Relaxed structures: Cmc21 Si2N2O(100) on P63mc InN(10-10)

3 cells of Si2N2O(100) on 4 of InN(10-10), with [010] along [0001]; the film is strained by +4.3% and −2.6% in the plane and −0.6% along its normal. The learned potential PET-MAD placed the film on the substrate, for up to three pairs of terminations. DFT then relaxed up to 6 Å on each side of the interface, with the rest of the substrate held and the rest of the film rigid, and the same atoms of each slab alone.

The strained slab of Cmc21 Si2N2O(100) alone (60 N, 30 O and 60 Si atoms), relaxed in r2SCAN+rVV10:
150
Lattice="0 5.723 0 -14.1617 0 0 0 0 35.84" pbc="T T F"
O -5.339 4.716 6.791
O -10.177 4.788 6.807
O -1.446 5.627 7.367
Si -9.77 4.824 8.271
Si -5.027 4.783 8.277
Si -2.472 0.584 8.621
Si -0.463 5.009 8.567
N -12.885 4.981 8.749
Si -12.064 0.723 8.827
Si -7.338 0.684 8.902
N -8.119 4.942 8.878
N -3.436 4.947 8.948
N -5.722 0.606 8.999
N -10.446 0.653 9.006
N -3.319 2.046 9.136
N -12.832 2.144 9.248
N -1.024 3.491 9.156
N -8.097 2.117 9.327
N -10.448 3.542 9.313
N -5.686 3.476 9.323
N -1.036 0.56 9.582
Si -9.753 2.048 9.749
Si -4.946 1.967 9.694
Si -7.307 3.646 9.719
Si -2.679 3.603 9.658
Si -12.086 3.687 9.682
Si -0.318 2.056 9.772
O -9.924 1.793 11.338
O -5.096 1.771 11.316
O -0.33 2.099 11.347
O -2.781 3.864 11.275
O -12.278 4.02 11.273
O -7.557 3.982 11.302
Si -9.6 2.093 12.893
Si -4.88 2.093 12.893
Si -0.159 2.093 12.893
Si -11.96 3.781 12.893
Si -7.239 3.781 12.893
Si -2.518 3.781 12.893
N -12.662 2.234 13.27
N -7.941 2.234 13.27
N -3.221 2.234 13.27
N -10.301 3.64 13.271
N -5.581 3.64 13.271
N -0.86 3.64 13.271
N -10.301 0.778 13.775
N -5.581 0.778 13.775
N -0.86 0.778 13.775
N -12.661 5.094 13.776
N -7.941 5.094 13.776
N -3.22 5.094 13.776
Si -11.96 0.919 14.152
Si -7.24 0.919 14.152
Si -2.519 0.919 14.152
Si -9.6 4.954 14.153
Si -4.88 4.954 14.153
Si -0.159 4.954 14.153
O -12.219 1.219 15.727
O -7.499 1.219 15.727
O -2.778 1.219 15.727
O -9.86 4.655 15.728
O -5.14 4.655 15.728
O -0.419 4.655 15.728
Si -11.96 0.919 17.302
Si -7.239 0.919 17.302
Si -2.518 0.919 17.302
Si -9.6 4.954 17.302
Si -4.88 4.954 17.302
Si -0.159 4.954 17.302
N -10.301 0.778 17.68
N -5.581 0.778 17.68
N -0.86 0.778 17.68
N -12.662 5.095 17.679
N -7.941 5.095 17.679
N -3.221 5.095 17.679
N -12.661 2.233 18.185
N -7.941 2.233 18.185
N -3.22 2.233 18.185
N -10.301 3.64 18.184
N -5.581 3.64 18.184
N -0.86 3.64 18.184
Si -9.6 2.093 18.562
Si -4.88 2.093 18.562
Si -0.159 2.093 18.562
Si -11.96 3.781 18.561
Si -7.24 3.781 18.561
Si -2.519 3.781 18.561
O -9.86 1.794 20.137
O -5.14 1.794 20.137
O -0.419 1.794 20.137
O -12.219 4.08 20.136
O -7.499 4.08 20.136
O -2.778 4.08 20.136
Si -9.6 2.093 21.711
Si -4.88 2.093 21.711
Si -0.159 2.093 21.711
Si -11.96 3.781 21.711
Si -7.239 3.781 21.711
Si -2.518 3.781 21.711
N -12.662 2.234 22.088
N -7.941 2.234 22.088
N -3.221 2.234 22.088
N -10.301 3.64 22.089
N -5.581 3.64 22.089
N -0.86 3.64 22.089
N -10.301 0.778 22.593
N -5.581 0.778 22.593
N -0.86 0.778 22.593
N -12.661 5.094 22.594
N -7.941 5.094 22.594
N -3.22 5.094 22.594
Si -11.96 0.919 22.971
Si -7.24 0.919 22.971
Si -2.519 0.919 22.971
Si -9.6 4.954 22.971
Si -4.88 4.954 22.971
Si -0.159 4.954 22.971
O -12.215 1.201 24.543
O -7.495 1.201 24.543
O -2.774 1.201 24.543
O -9.896 4.701 24.549
O -5.176 4.701 24.549
O -0.455 4.701 24.549
Si -11.999 0.861 26.12
Si -7.279 0.861 26.12
Si -2.558 0.861 26.12
Si -9.597 4.946 26.13
Si -4.876 4.946 26.13
Si -0.156 4.946 26.13
N -10.338 0.764 26.54
N -5.617 0.764 26.54
N -0.897 0.764 26.54
N -12.667 5.056 26.465
N -7.946 5.056 26.465
N -3.226 5.056 26.465
N -12.675 2.216 26.938
N -7.955 2.216 26.938
N -3.234 2.216 26.938
Si -9.587 2.184 26.993
Si -4.867 2.184 26.993
Si -0.146 2.184 26.993
N -10.359 3.646 26.978
N -5.639 3.646 26.978
N -0.918 3.646 26.978
Si -12.023 3.811 27.583
Si -7.302 3.811 27.583
Si -2.582 3.811 27.583
O -12.335 3.966 29.06
O -7.615 3.966 29.06
O -2.894 3.966 29.06
